Relaxed structures from a DFT study of N on O's site next to Si on Zr's site in ZrO2 (P21/c); at a 3-fold site of O

They can include metastable forms, forms that only their symmetry keeps from distorting, and reference structures, such as a clean host or a free molecule. Many lattices were held, and may come from another functional. Learned potentials proposed many of the starting structures, and made any amorphous part.

A supercell with the defect (1 N, 47 O, 1 Si and 23 Zr atoms, charge +3), relaxed in r2SCAN:
72
Lattice="-6.0151 5.2249 5.2704 -6.0151 -5.2249 5.2704 3.43 0 10.5114" pbc="T T T"
O -3.46 0.872 3.382
Zr -1.743 -0.202 3.727
Zr -4.626 -2.819 4.143
Zr -4.649 2.373 4.134
O -2.943 -1.699 4.453
O -1.1 1.277 5.129
O -6.019 3.946 5.28
O -5.739 -1.27 5.375
O -0.636 -1.265 5.431
O -3.874 -3.554 6.016
O -3.91 1.733 6.035
Zr -2.23 -2.385 6.35
Zr -7.296 2.765 6.432
Zr -2.194 2.833 6.366
Zr -5.098 0.226 6.785
Zr 0.047 0.192 6.821
O -3.389 -0.866 7.091
O -6.69 -3.898 7.757
O -6.686 1.34 7.805
O -1.5 1.323 7.779
O -6.22 -1.341 8.024
O -6.204 3.875 8.016
O -1.158 -1.46 8.129
O -9.441 0.989 8.549
O -4.35 -4.291 8.657
O -4.355 0.948 8.678
O 0.782 0.782 8.783
Zr 2.616 -0.091 8.903
Zr -7.781 -0.215 9.008
Zr -2.698 -0.152 8.999
Si -1.12 -2.694 9.319
Zr -5.567 -2.827 9.422
Zr -5.565 2.398 9.476
O -9.012 -1.665 9.751
O -3.858 -1.686 9.774
O -3.881 3.54 9.81
O -1.957 1.228 10.423
O -1.45 -1.431 10.53
O -7.14 1.27 10.467
O -6.64 -1.251 10.676
O -4.78 1.675 11.343
O 0.368 1.742 11.326
O -4.774 -3.56 11.364
Zr -3.139 -2.355 11.653
Zr -3.078 2.792 11.662
Zr -0.782 0.197 12.011
Zr -11.142 0.224 12.055
Zr -6.013 0.234 12.095
O 0.898 -0.969 12.228
O -9.443 -0.914 12.394
O -4.3 -0.844 12.433
O -4.325 4.199 12.528
O -2.408 -3.92 12.994
O -2.36 1.323 13.04
O -1.905 -1.364 13.216
O -7.502 1.427 13.202
O -1.873 3.9 13.235
O -7.092 -1.32 13.3
O -5.067 1.044 14.107
Zr -8.702 -0.255 14.271
Zr -3.389 -0.246 14.296
Zr -6.39 -2.829 14.7
O -4.665 -1.734 14.97
N -5.415 2.095 14.983
O -2.775 -3.92 15.643
O -7.973 1.39 15.593
O -2.789 1.266 15.674
O -7.539 -1.264 15.897
O -5.482 1.558 16.326
Zr -3.912 -2.394 16.877
Zr -6.829 0.146 17.279
O -5.12 -0.898 17.609

A supercell with the defect (1 N, 47 O, 1 Si and 23 Zr atoms, charge +3), relaxed in HSE06:
72
Lattice="-6.0151 5.2249 5.2704 -6.0151 -5.2249 5.2704 3.43 0 10.5114" pbc="T T T"
O -3.449 0.891 3.367
Zr -1.745 -0.2 3.725
Zr -4.617 -2.814 4.145
Zr -4.648 2.373 4.137
O -2.952 -1.68 4.472
O -1.086 1.284 5.116
O -5.753 -1.267 5.382
O -0.645 -1.261 5.438
O -3.861 -3.565 6
O -3.898 1.716 6.016
Zr -2.231 -2.38 6.349
Zr -7.306 2.765 6.435
Zr -2.199 2.835 6.362
Zr -5.094 0.23 6.788
Zr 0.06 0.206 6.812
O -3.402 -0.88 7.107
O -6.678 -3.9 7.748
O -6.678 1.339 7.798
O -1.489 1.317 7.769
O -6.234 -1.339 8.03
O -6.219 3.875 8.02
O -1.179 -1.468 8.138
O -9.437 1 8.538
O -4.34 -4.278 8.638
O -4.344 0.964 8.661
O 0.801 0.811 8.75
Zr 2.623 -0.077 8.893
Zr -7.789 -0.215 9.008
Zr -2.699 -0.154 8.995
Si -1.123 -2.702 9.321
Zr -5.558 -2.824 9.416
Zr -5.559 2.399 9.477
O -3.868 -1.666 9.79
O -9.029 -1.646 9.772
O -3.89 3.552 9.824
O -1.946 1.227 10.416
O -1.46 -1.436 10.535
O -7.127 1.276 10.46
O -6.656 -1.247 10.68
O -4.765 -3.561 11.342
O -4.773 1.666 11.333
O 0.382 1.72 11.303
Zr -3.139 -2.349 11.649
Zr -3.086 2.797 11.66
Zr -0.779 0.205 12.019
Zr -11.135 0.229 12.055
Zr -6.009 0.233 12.093
O 0.881 -0.987 12.25
O -9.458 -0.933 12.411
O -4.307 -0.851 12.447
O -4.322 4.205 12.531
O -2.395 -3.917 12.988
O -2.352 1.328 13.038
O -1.917 -1.36 13.224
O -7.491 1.418 13.196
O -1.882 3.906 13.239
O -7.105 -1.323 13.3
O -5.064 1.044 14.113
Zr -8.706 -0.26 14.266
Zr -3.396 -0.247 14.301
Zr -6.387 -2.834 14.701
O -4.674 -1.722 14.991
N -5.425 2.069 14.993
O -2.757 -3.916 15.635
O -7.981 1.389 15.588
O -2.778 1.269 15.673
O -2.621 3.95 15.793
O -7.55 -1.265 15.902
O -5.478 1.54 16.312
Zr -3.915 -2.392 16.875
Zr -6.828 0.139 17.285
O -5.135 -0.918 17.631

A supercell with the defect (1 N, 47 O, 1 Si and 23 Zr atoms, charge +3), relaxed in PBEsol:
72
Lattice="-6.0151 5.2249 5.2704 -6.0151 -5.2249 5.2704 3.43 0 10.5114" pbc="T T T"
O -3.454 0.875 3.38
Zr -1.738 -0.211 3.724
Zr -4.628 -2.824 4.145
Zr -4.649 2.367 4.136
O -2.947 -1.698 4.455
O -1.098 1.276 5.128
O -6.02 3.953 5.278
O -5.74 -1.268 5.378
O -0.638 -1.263 5.427
O -3.873 -3.551 6.016
O -3.908 1.733 6.034
Zr -2.229 -2.377 6.347
Zr -7.292 2.773 6.43
Zr -2.192 2.842 6.365
Zr -5.1 0.234 6.787
Zr 0.047 0.205 6.816
O -3.39 -0.862 7.091
O -6.688 -3.897 7.756
O -6.685 1.341 7.806
O -1.498 1.326 7.778
O -6.225 -1.341 8.023
O -6.203 3.873 8.014
O -1.159 -1.453 8.121
O -9.445 0.981 8.553
O -4.35 -4.293 8.654
O -4.356 0.944 8.679
O 0.792 0.796 8.767
Zr 2.622 -0.088 8.894
Zr -7.781 -0.222 9.007
Zr -2.697 -0.156 8.998
Si -1.123 -2.695 9.321
Zr -5.57 -2.834 9.418
Zr -5.569 2.39 9.479
O -9.013 -1.668 9.753
O -3.856 -1.691 9.77
O -3.882 3.533 9.808
O -1.954 1.229 10.422
O -1.458 -1.422 10.536
O -7.139 1.269 10.467
O -6.642 -1.247 10.675
O -4.779 1.677 11.346
O 0.375 1.735 11.318
O -4.774 -3.553 11.356
Zr -3.141 -2.347 11.653
Zr -3.075 2.799 11.661
Zr -0.784 0.205 12.016
Zr -11.145 0.232 12.053
Zr -6.017 0.24 12.097
O 0.893 -0.974 12.24
O -9.447 -0.913 12.394
O -4.303 -0.841 12.435
O -4.322 4.211 12.517
O -2.405 -3.915 12.995
O -2.356 1.324 13.04
O -1.908 -1.365 13.219
O -7.503 1.424 13.196
O -1.877 3.898 13.234
O -7.096 -1.32 13.299
O -5.056 1.047 14.111
Zr -8.706 -0.264 14.27
Zr -3.385 -0.252 14.299
Zr -6.391 -2.835 14.701
O -4.668 -1.73 14.975
N -5.409 2.08 14.996
O -2.773 -3.918 15.643
O -7.976 1.379 15.603
O -2.786 1.267 15.674
O -7.542 -1.266 15.898
O -5.475 1.55 16.331
Zr -3.91 -2.386 16.876
Zr -6.836 0.148 17.283
O -5.128 -0.903 17.615

A supercell with the defect (1 N, 47 O, 1 Si and 23 Zr atoms, charge +3), relaxed in RPBE:
72
Lattice="-6.0151 5.2249 5.2704 -6.0151 -5.2249 5.2704 3.43 0 10.5114" pbc="T T T"
O -3.47 0.852 3.405
Zr -1.738 -0.205 3.729
Zr -4.632 -2.825 4.143
Zr -4.649 2.371 4.134
O -2.929 -1.722 4.428
O -1.112 1.274 5.136
O -6.004 3.946 5.275
O -5.725 -1.269 5.373
O -0.625 -1.264 5.426
O -3.886 -3.538 6.036
O -3.924 1.758 6.06
Zr -2.23 -2.381 6.349
Zr -7.289 2.774 6.431
Zr -2.188 2.836 6.367
Zr -5.1 0.231 6.786
Zr 0.042 0.189 6.828
O -3.373 -0.843 7.066
O -6.7 -3.895 7.762
O -6.695 1.344 7.811
O -1.507 1.33 7.784
O -6.208 -1.343 8.019
O -6.188 3.875 8.012
O -1.141 -1.453 8.119
O -9.454 0.969 8.568
O -4.359 -4.307 8.675
O -4.365 0.929 8.697
O 0.76 0.743 8.822
Zr 2.608 -0.101 8.908
Zr -7.777 -0.22 9.006
Zr -2.693 -0.155 8.999
Si -1.119 -2.69 9.321
Zr -5.57 -2.832 9.422
Zr -5.57 2.395 9.477
O -8.999 -1.682 9.731
O -3.843 -1.709 9.752
O -3.873 3.526 9.793
O -1.967 1.227 10.426
O -1.44 -1.42 10.535
O -7.152 1.264 10.47
O -6.626 -1.251 10.671
O -4.783 -3.552 11.389
O -4.786 1.684 11.354
O 0.355 1.766 11.351
Zr -3.14 -2.352 11.655
Zr -3.073 2.792 11.66
Zr -0.78 0.199 12.009
Zr -11.145 0.224 12.054
Zr -6.017 0.238 12.092
O 0.913 -0.949 12.206
O -9.428 -0.894 12.372
O -4.292 -0.832 12.413
O -4.326 4.198 12.521
O -2.423 -3.92 13
O -2.368 1.321 13.042
O -1.892 -1.369 13.212
O -7.514 1.428 13.2
O -1.867 3.894 13.232
O -7.079 -1.32 13.298
O -5.064 1.045 14.113
Zr -8.7 -0.258 14.27
Zr -3.382 -0.248 14.294
Zr -6.39 -2.833 14.702
O -4.651 -1.754 14.944
N -5.4 2.109 14.986
O -7.975 1.381 15.604
O -2.788 -3.926 15.65
O -2.795 1.263 15.677
O -7.529 -1.265 15.893
O -5.488 1.58 16.345
Zr -3.907 -2.391 16.877
Zr -6.834 0.15 17.279
O -5.107 -0.878 17.585
